Relaxed crystal structures

Ca2ZrO4 (Pbam), relaxed in r2SCAN+rVV10:
{"group": "Pbam", "cell": {"a": 5.7, "b": 9.801, "c": 3.282}, "sites": [["Ca", "4g", 0.0668, 0.3197, 0], ["Zr", "2b", 0, 0, 0.5], ["O", "4g", 0.2299, 0.0441, 0], ["O", "4h", 0.1392, 0.8047, 0.5]]}
